Relaxed structures: amorphous Ni66Ti28Si6

A learned potential made each cell by melting and quenching, and DFT then relaxed it at 0 K.

A cell of the glass, with its volume free (66 Ni, 6 Si and 28 Ti atoms), relaxed in r2SCAN:
100
Lattice="10.655 0 0 0 10.655 0 0 0 10.655" pbc="T T T"
Ni 7.268 7.953 0.007
Ti 8.589 1.429 0.072
Ti 8.467 5.444 0.075
Ti 5.37 5.958 0.09
Ni 4.248 10.461 0.205
Ni 4.711 3.355 0.34
Ni 0.649 6.958 0.454
Ti 2.861 8.308 0.57
Ni 6.981 3.675 0.925
Ni 1.921 10.648 0.91
Ni 6.056 1.335 0.975
Ni 0.662 4.693 1.362
Ti 9.191 8.067 1.372
Ni 10.155 0.077 1.461
Ti 0.851 2.139 1.502
Ni 2.969 5.991 1.452
Ti 5.613 8.801 1.631
Ni 7.741 10.192 1.58
Ni 9.329 3.343 1.663
Ni 3.6 1.541 1.785
Ni 7.102 6.539 2.028
Ni 0.88 8.757 2.191
Ti 3.022 3.756 2.308
Ni 5.176 4.941 2.274
Ni 9.392 5.677 2.375
Ni 3.584 9.99 2.511
Ti 7.879 1.675 2.815
Ni 5.507 2.624 2.801
Ti 1.027 6.51 2.993
Ni 3.097 7.755 3.14
Ni 5.911 0.204 3.174
Ni 1.326 0.102 3.333
Ti 7.481 4.482 3.414
Ni 7.286 8.659 3.375
Ti 9.506 9.939 3.602
Ni 10.169 1.615 3.681
Ni 2.016 2.244 3.841
Ti 0.245 3.948 3.803
Ni 9.546 7.617 3.77
Ni 3.199 5.414 3.947
Ti 5.384 6.596 3.992
Ni 4.902 8.909 4.268
Si 5.088 3.944 4.554
Si 2.812 9.631 4.634
Ni 7.581 6.808 4.665
Ni 0.906 8.42 4.715
Ti 4.488 1.277 4.887
Ni 6.733 2.179 4.939
Ni 8.882 3.249 5.023
Ni 9.476 5.601 5.02
Ni 1.221 5.654 5.311
Ti 6.719 9.874 5.35
Ni 0.147 10.591 5.588
Ni 2.344 0.824 5.712
Ni 0.479 2.286 5.818
Ti 3.112 7.328 5.753
Ni 8.946 9.075 5.789
Ti 2.665 3.591 5.913
Ti 8.724 1.076 6.074
Ni 4.344 5.344 6.125
Ni 5.781 7.609 6.253
Ti 6.855 5.112 6.422
Ni 4.337 9.728 6.545
Ti 0.005 7.173 6.74
Ni 5.271 3.134 6.794
Ti 10.27 4.21 6.878
Ni 8.279 7.174 6.887
Ni 1.801 9.304 6.855
Ni 6.067 0.869 6.995
Ni 7.677 2.924 7.27
Ni 2.214 5.76 7.534
Si 1.346 1.01 7.717
Ni 3.63 1.551 7.671
Ti 10.138 9.789 7.937
Ni 9.958 2.011 8.045
Ni 4.735 6.427 8.119
Ti 7.212 9.059 8.117
Ni 1.615 3.267 8.172
Ni 8.806 5.342 8.246
Si 3.312 8.155 8.211
Ni 8.031 0.714 8.47
Ti 3.929 4.156 8.569
Si 4.742 10.439 8.648
Ni 6.908 6.756 8.735
Ni 1.166 7.835 8.8
Ni 6.349 4.451 9.01
Ni 9.388 7.453 9.225
Ni 2.35 10.061 9.151
Ti 5.988 2.076 9.279
Ti 0.549 5.398 9.318
Ni 8.394 3.313 9.445
Ni 2.956 6.347 9.771
Ni 4.997 8.305 9.751
Ni 0.345 0.77 9.856
Ti 2.845 1.785 10.011
Ni 0.011 3.186 10.141
Ni 8.906 9.724 10.069
Ni 6.524 10.253 10.109
Ni 2.375 4.069 10.542
Si 0.425 9.201 10.477

A cell of the glass, with its volume free (66 Ni, 6 Si and 28 Ti atoms), relaxed in r2SCAN:
100
Lattice="10.6687 0 0 0 10.6687 0 0 0 10.6687" pbc="T T T"
Ni 8.619 1.135 0.041
Ni 4.969 2.719 0.118
Ni 0.406 1.851 0.283
Ni 7.253 3.429 0.318
Si 2.726 2.342 0.377
Ni 7.234 7.642 0.407
Ti 5.395 5.345 0.478
Ni 0.138 10.047 0.524
Si 4.835 8.14 0.577
Ti 2.251 8.91 0.621
Ni 1.374 4.139 0.743
Ti 9.79 7.638 0.93
Ni 1.406 6.493 1.009
Ti 9.592 3.472 1.206
Ni 8.388 9.768 1.225
Ni 8.018 5.599 1.333
Ti 6.201 0.976 1.358
Ni 3.661 4.106 1.728
Ni 1.826 0.628 1.764
Ni 3.547 6.618 1.824
Ni 3.889 10.088 1.857
Ni 6.138 9.292 1.953
Si 9.897 0.794 2.143
Ni 3.994 1.754 2.248
Ni 7.929 2.172 2.303
Ni 10.254 5.56 2.33
Ni 5.948 3.593 2.367
Ni 5.964 6.738 2.427
Ti 1.404 2.808 2.89
Ti 7.978 7.906 2.934
Ni 10.066 9.3 2.939
Ni 2.035 5.216 3.07
Ti 1.113 7.36 3.326
Ni 1.94 9.508 3.284
Ni 7.788 10.559 3.423
Ti 8.087 4.692 3.548
Ti 4.031 8.276 3.49
Ni 9.756 2.463 3.689
Ni 5.271 0.141 3.763
Ti 4.652 5.32 3.819
Ni 0.615 0.609 4.096
Ni 4.226 2.986 4.24
Ti 6.633 2.067 4.298
Ni 9.602 6.918 4.391
Ni 6.163 8.669 4.361
Ti 3.037 0.683 4.524
Ni 10.6 4.597 4.456
Ni 6.797 6.49 4.838
Si 2.359 4.184 5.019
Ni 0.187 9.008 5.085
Ni 2.883 6.383 5.327
Ni 8.441 8.808 5.28
Ti 9.198 0.491 5.374
Ni 6.49 4.169 5.481
Ni 8.752 3.345 5.61
Ni 6.782 10.567 5.65
Ti 0.48 2.607 5.852
Ti 0.612 6.18 6.01
Si 4.811 7.183 5.95
Ti 2.295 8.801 6.01
Ni 4.564 9.578 5.984
Ni 4.883 1.429 6.055
Ti 8.517 5.858 6.373
Ni 2.777 2.433 6.454
Ni 0.767 0.281 6.636
Ni 7.129 1.916 6.72
Ti 4.49 4.174 6.71
Ti 6.732 8.492 6.955
Ni 3.076 0.198 7.349
Ni 2.079 4.654 7.333
Ni 6.348 5.939 7.311
Ti 10.044 8.625 7.322
Ni 9.442 1.902 7.45
Ni 10.202 4.205 7.472
Ni 7.785 3.897 7.718
Ni 1.901 7.153 7.758
Ni 8.116 10.437 7.758
Ni 5.629 0.072 7.899
Ni 3.988 6.129 7.934
Ni 10.096 6.401 8.274
Ni 1.543 9.39 8.405
Ni 7.999 7.548 8.604
Ti 4.033 8.867 8.562
Ti 4.04 1.952 8.66
Ti 1.215 2.85 8.791
Ti 10.394 0.414 8.972
Ni 5.706 4.217 8.96
Ti 6.984 1.891 9.142
Ni 5.657 7.121 9.289
Si 1.41 5.555 9.381
Ni 9.352 3.156 9.487
Ti 7.928 5.407 9.55
Ni 3.332 4.317 9.657
Ni 9.202 9.199 9.662
Ni 2.183 0.499 9.782
Ni 0.638 7.801 9.794
Ti 6.803 9.635 9.84
Ni 3.224 6.924 10.054
Ni 4.657 0.085 10.268
Ni 10.152 5.436 10.548

A cell of the glass, with its volume free (66 Ni, 6 Si and 28 Ti atoms), relaxed in r2SCAN:
100
Lattice="10.6691 0 0 0 10.6691 0 0 0 10.6691" pbc="T T T"
Ni 1.166 2.921 0.139
Ni 2.757 10.177 0.182
Ni 0.587 9.314 0.327
Ni 7.236 1.145 0.397
Ni 4.46 8.394 0.357
Ni 8.921 8.64 0.454
Ti 8.369 6.2 0.636
Ni 5.029 0.151 0.692
Ni 9.502 0.399 0.731
Ni 5.948 5.106 0.81
Ni 7.774 3.582 0.897
Ti 3.259 1.934 1.148
Ti 1.644 5.126 1.232
Ni 5.59 2.564 1.433
Ni 6.6 7.817 1.431
Ni 1.031 0.83 1.648
Ni 3.871 4.238 1.749
Ni 0.221 7.167 1.707
Ti 9.986 2.664 1.805
Ni 2.545 8.295 1.781
Ti 7.392 10.025 2.091
Ti 4.626 6.592 2.283
Si 2.983 10.394 2.476
Ni 7.574 1.859 2.617
Ni 1.659 3.099 2.656
Ni 4.886 9.11 2.651
Ni 7.181 5.911 2.807
Ni 8.627 7.949 2.758
Ti 0.095 9.379 2.77
Si 9.553 5.901 2.93
Ni 5.443 0.828 3.009
Ni 9.606 0.657 3.221
Ti 5.96 3.867 3.314
Ni 8.561 4.01 3.268
Si 1.952 6.958 3.346
Ni 3.879 2.649 3.646
Ni 0.791 5.053 3.724
Ni 3.359 5.133 3.925
Ti 1.474 0.972 4.271
Ni 10.49 2.845 4.397
Ni 10.624 7.346 4.444
Ni 2.057 9.085 4.371
Ni 3.934 7.637 4.483
Ni 7.25 0.153 4.638
Ni 5.665 5.964 4.641
Ti 6.293 8.421 4.618
Si 8.21 2.328 4.721
Ni 9.008 9.144 4.708
Ti 4.283 10.612 4.741
Ni 8.098 6.758 4.822
Si 1.99 3.586 5.051
Ni 5.854 2.108 5.295
Ni 7.287 4.328 5.405
Ni 9.623 0.654 5.548
Ti 9.696 5.075 5.47
Ni 3.366 2.009 5.832
Ti 2.095 6.301 5.819
Ti 4.564 4.25 6.101
Ti 0.535 9.454 6.175
Ni 0.939 1.906 6.502
Ni 4.687 6.666 6.638
Ti 3.457 8.747 6.65
Ni 9.354 3.022 6.74
Ni 9.535 7.393 6.679
Ni 5.653 10.401 6.665
Ni 0.841 4.524 6.943
Ti 8.12 9.299 6.934
Ti 7.633 1.3 7.049
Ti 7.047 6.121 7.053
Ni 2.802 0.314 7.257
Si 4.908 1.812 7.459
Ni 6.793 3.429 7.569
Ni 6.073 8.329 7.725
Ni 10.043 0.659 7.842
Ni 0.991 7.031 7.846
Ni 2.911 5.471 7.907
Ti 2.523 3.031 8.034
Ti 9.606 5.313 8.348
Ni 0.121 2.938 8.649
Ni 5.102 5.016 8.572
Ni 1.873 9.258 8.587
Ni 3.858 7.489 8.678
Ni 8.196 7.427 8.883
Ti 10.177 8.926 8.877
Ni 6.248 0.776 8.967
Ti 4.441 9.846 9.028
Ni 8.401 10.463 9.304
Ni 7.475 4.884 9.427
Ni 3.675 1.401 9.456
Ni 1.24 5.015 9.468
Ti 1.107 0.767 9.597
Ti 8.733 2.32 9.621
Ti 5.711 3.024 9.841
Ti 5.979 6.971 9.801
Ni 3.387 3.801 10.085
Ni 10.392 6.845 10.095
Ti 2.049 7.496 10.209
Ni 6.648 9.312 10.192
Ni 9.872 4.389 10.589
Ni 3.793 5.948 10.633

A cell of the glass, with its volume free (66 Ni, 6 Si and 28 Ti atoms), relaxed in r2SCAN:
100
Lattice="10.6512 0 0 0 10.6512 0 0 0 10.6512" pbc="T T T"
Ni 2.75 0.393 0.092
Ni 4.312 2.584 0.093
Ni 8.683 5.834 0.114
Ni 4.44 6.384 0.09
Si 0.491 0.582 0.231
Ni 8.714 1.136 0.304
Si 6.666 2.006 0.306
Ni 7.298 9.635 0.501
Ni 8.559 3.552 0.728
Ni 6.65 7.178 0.84
Ti 0.295 4.561 1.028
Ni 0.676 8.909 1.164
Ni 8.926 7.964 1.322
Ni 4.947 9.255 1.265
Ni 2.119 2.538 1.423
Ti 3.456 4.551 1.375
Ni 2.164 6.727 1.5
Ni 10.389 2.225 1.828
Ni 6.526 0.54 2.061
Ti 4.148 0.953 2.113
Ni 5.82 3.115 2.091
Ni 5.713 5.403 2.085
Ti 9.391 10.33 2.205
Ni 10.627 6.659 2.315
Ni 1.271 0.42 2.367
Ni 2.801 9.268 2.439
Ti 8.359 5.483 2.476
Ti 4.348 7.278 2.537
Ti 6.969 8.725 2.736
Ti 8.057 2.304 2.814
Ni 1.514 4.648 3.078
Ni 3.741 3.17 3.393
Si 0.667 8.78 3.42
Ni 9.855 3.846 3.652
Ni 4.964 9.648 3.698
Ni 6.858 6.604 3.802
Ni 2.132 7.012 3.821
Ni 9.09 8.136 3.766
Ni 9.983 1.268 3.976
Ti 1.499 2.361 3.96
Ni 7.637 0.194 4.248
Ni 5.895 2.042 4.255
Ni 5.299 4.655 4.356
Ni 3.641 1.018 4.46
Ni 7.527 4.069 4.489
Ti 10.501 6.022 4.683
Ni 1.363 10.609 4.683
Ti 2.981 4.898 4.928
Ni 4.638 7.033 4.857
Ti 2.969 9.091 4.99
Ni 6.701 8.61 5.201
Ti 9.695 10.016 5.38
Si 5.619 0.131 5.558
Ni 0.606 8.093 5.641
Ni 0.727 3.985 5.676
Ti 8.946 2.465 5.789
Ni 8.751 7.399 5.965
Ti 6.686 6.108 6.095
Ni 0.62 1.531 6.22
Ni 2.677 6.934 6.228
Ni 9.012 4.788 6.314
Ti 4.828 2.738 6.377
Ni 3.149 0.482 6.652
Ni 7.835 10.133 6.708
Ni 4.46 5.317 6.774
Ni 7.034 1.679 6.871
Ti 4.798 8.332 6.893
Ni 1.052 9.989 7.043
Ni 2.525 2.933 7.06
Ni 10.629 6.359 7.271
Ni 6.705 4.123 7.452
Ni 7.064 8.152 7.615
Ni 10.616 3.17 7.735
Ti 1.924 5.179 7.745
Ti 9.664 8.608 7.847
Ni 5.38 10.641 7.77
Si 1.658 7.951 7.951
Ti 9.9 0.77 8.209
Ti 8.427 5.971 8.327
Ni 1.562 1.178 8.545
Ni 5.933 6.233 8.63
Ni 3.613 6.974 8.572
Ni 3.355 9.646 8.626
Si 3.81 1.37 8.735
Ni 5.857 2.355 8.855
Ti 8.368 3.08 8.88
Ni 4.211 4.352 8.912
Ti 7.424 0.135 9.009
Ni 10.483 4.862 9.322
Ni 1.036 9.552 9.416
Ti 5.596 8.513 9.609
Ti 2.119 3.205 9.696
Ni 8.106 7.895 9.705
Ni 10.494 2.56 10.098
Ni 2.173 5.643 10.066
Ti 0.103 7.174 10.131
Ni 9.512 9.657 10.243
Ni 5.214 0.276 10.258
Ti 6.28 4.599 10.441
Ti 2.871 8.409 10.633

A cell of the glass, with its volume free (66 Ni, 6 Si and 28 Ti atoms), relaxed in r2SCAN:
100
Lattice="10.6585 0 0 0 10.6585 0 0 0 10.6585" pbc="T T T"
Ni 4.641 4.82 0.121
Ti 8.874 1.993 0.316
Ni 0.971 6.78 0.408
Ni 5.618 8.823 0.413
Ni 6.606 0.793 0.47
Ti 8.936 6.414 0.605
Si 0.213 0.24 0.703
Ti 3.647 7.121 0.675
Ni 1.719 9.116 0.71
Si 4.308 10.652 0.7
Ni 3.004 3.028 1.143
Ti 6.364 3.269 1.189
Ni 9.988 8.432 1.289
Ti 0.635 3.306 1.583
Ni 8.623 4.074 1.621
Ni 6.577 5.652 1.725
Ni 7.565 8.046 1.691
Ni 2.428 5.298 1.765
Ni 8.631 10.349 1.805
Ni 4.88 1.766 2.074
Ni 10.636 5.484 2.137
Ni 3.796 9.076 2.245
Ti 2.24 0.832 2.428
Si 5.532 7.549 2.456
Ti 6.241 10.155 2.505
Ni 9.947 1.53 2.604
Ni 7.534 1.697 2.605
Ti 4.544 4.661 2.774
Ti 1.295 7.625 2.791
Ni 0.236 9.92 2.844
Ni 8.4 6.135 3.162
Ni 3.624 6.814 3.41
Ni 7.059 4.042 3.608
Ni 3.351 2.841 3.69
Ti 8.783 8.572 3.662
Ni 4.218 0.312 3.797
Ni 0.985 2.585 3.912
Ti 9.531 3.812 3.93
Ti 1.682 5 4.062
Ni 2.298 9.527 4.062
Ni 10.327 6.499 4.332
Ti 5.859 2.124 4.426
Ti 6.425 6.37 4.674
Ni 6.681 10.474 4.693
Ni 8.365 1.725 4.834
Ti 4.645 8.771 4.787
Ti 10.626 0.594 4.932
Ni 0.237 8.728 5.061
Ni 2.339 1.104 5.219
Ni 3.776 5.093 5.181
Ni 2.241 7.194 5.302
Ni 8.343 5.109 5.547
Ni 8.658 9.766 5.658
Ni 5.868 4.252 5.841
Ni 1.604 3.459 6.008
Ni 4.595 0.365 6.056
Ni 6.74 8.367 6.119
Ti 3.759 2.785 6.165
Ni 9.907 3.123 6.244
Ni 0.277 5.47 6.288
Ti 2.344 9.621 6.444
Ni 4.671 6.863 6.48
Ti 9.099 7.321 6.542
Ti 7.58 3.003 6.944
Ni 9.058 0.984 7.044
Ni 6.686 0.026 7.062
Ti 2.477 5.656 7.242
Ni 0.893 7.751 7.218
Si 10.508 9.797 7.151
Ni 6.834 6.062 7.387
Ni 4.457 9.086 7.443
Ti 0.949 1.519 7.595
Ni 5.418 2.054 7.576
Ni 9.061 4.961 7.8
Ni 3.314 0.712 8.015
Ni 8.46 9.328 7.975
Ni 0.594 3.955 8.157
Ti 5.064 4.591 8.244
Ni 2.842 3.186 8.296
Ti 6.327 8.315 8.625
Ni 9.268 2.682 8.739
Ni 0.131 6.207 8.842
Ni 1.519 9.836 8.797
Ni 4.183 6.802 8.924
Si 7.689 0.603 9.002
Ni 8.405 7.053 8.98
Ni 5.399 0.088 9.154
Si 2.083 7.544 9.193
Ni 9.973 0.332 9.272
Ni 6.69 2.594 9.456
Ti 7.633 4.638 9.649
Ti 10.297 8.504 9.586
Ni 3.629 9.18 9.696
Ti 4.291 2.263 9.946
Ni 0.88 2.383 10.022
Ti 2.134 4.782 10.015
Ni 6.295 6.552 10.199
Ni 10.111 4.394 10.323
Ni 8.036 9.312 10.348
Ni 2.402 0.707 10.411

A cell of the glass, with its volume free (66 Ni, 6 Si and 28 Ti atoms), relaxed in r2SCAN:
100
Lattice="10.6547 0 0 0 10.6547 0 0 0 10.6547" pbc="T T T"
Ti 4.702 1.805 0.227
Ni 9.513 4.86 0.33
Ti 3.541 4.816 0.378
Ni 0.598 0.304 0.499
Ni 5.781 5.881 0.746
Ni 3.052 0.15 0.914
Ti 7.316 9.536 0.897
Ni 10.098 2.603 1.073
Ti 3.993 8.168 1.072
Ni 9.73 9.058 1.067
Ni 1.152 4.307 1.345
Ti 8.146 6.774 1.374
Ti 7.419 3.373 1.45
Ni 2.031 6.489 1.617
Ni 1.553 8.944 1.705
Ni 5.26 10.243 1.684
Ni 2.974 2.523 2.119
Ni 5.024 3.857 2.139
Ti 9.414 0.609 2.19
Ni 7.076 1.129 2.197
Ni 10.497 7.21 2.324
Ni 6.035 7.756 2.41
Ti 1.524 0.611 2.738
Ti 9.649 4.705 2.687
Ni 4.258 6.2 2.663
Ni 6.849 5.379 2.796
Si 2.807 4.527 3.063
Ni 8.251 8.577 3.072
Ti 4.817 1.381 3.183
Ni 0.789 2.967 3.278
Ni 3.521 9.8 3.29
Ni 8.928 2.557 3.437
Ni 0.954 5.521 3.679
Ti 2.244 7.694 3.768
Ni 6.602 3.107 3.909
Ti 10.28 9.22 3.902
Ti 6.23 9.582 4.024
Ni 8.235 0.321 4.337
Ni 9.478 6.69 4.414
Ni 4.104 3.303 4.524
Ni 2.806 1.332 4.587
Ti 5.368 5.274 4.645
Ni 4.569 7.834 4.558
Ni 10.624 1.139 4.666
Si 7.918 4.887 4.753
Ni 6.967 7.074 4.881
Ni 1.628 9.913 4.968
Ni 3.067 5.663 5.114
Ni 10.019 4.179 5.213
Ti 1.725 3.462 5.549
Ni 5.621 1.611 5.572
Ni 8.408 8.835 5.674
Ti 8.179 2.394 5.761
Si 0.887 6.141 5.804
Ni 0.222 8.244 5.98
Ti 3.813 10.078 6.002
Ni 2.689 7.788 6.263
Si 7.145 0.098 6.362
Ni 5.892 8.864 6.459
Ni 1.704 1.032 6.637
Ni 4.872 6.664 6.621
Ti 8.957 6.262 6.691
Ti 9.925 10.525 6.718
Ni 4.39 4.177 6.759
Ni 6.677 5.066 6.789
Si 3.775 2.022 6.867
Ni 10.376 2.372 6.865
Ni 0.375 4.722 7.415
Ni 1.723 9.516 7.515
Ni 8.639 3.914 7.59
Ni 5.402 0.458 7.85
Ti 2.763 5.566 7.751
Ni 9.356 8.259 7.849
Ni 6.918 7.254 7.884
Ni 8.243 1.309 8.086
Ni 1.828 2.909 8.078
Ti 6.168 2.905 8.101
Ni 1.074 7.274 8.161
Ti 4.329 8.251 8.39
Ti 7.258 9.576 8.679
Ni 0.571 0.791 8.751
Ni 3.13 0.802 8.822
Ni 5.038 5.667 8.862
Ni 9.768 5.917 8.936
Ni 3.803 3.371 9.079
Ti 10.242 3.05 9.222
Ti 7.465 5.394 9.445
Si 10.027 9.604 9.476
Ni 1.308 4.851 9.688
Ti 2.053 9.421 9.833
Ni 8.031 2.984 9.86
Ni 2.831 6.923 9.907
Ni 8.471 7.748 9.922
Ni 4.833 9.977 9.957
Ni 6.721 1.006 10.159
Ni 6.063 7.808 10.19
Ni 5.791 3.803 10.334
Ni 9.029 0.729 10.433
Ti 1.877 2.275 10.63
Ti 0.344 7.113 10.594
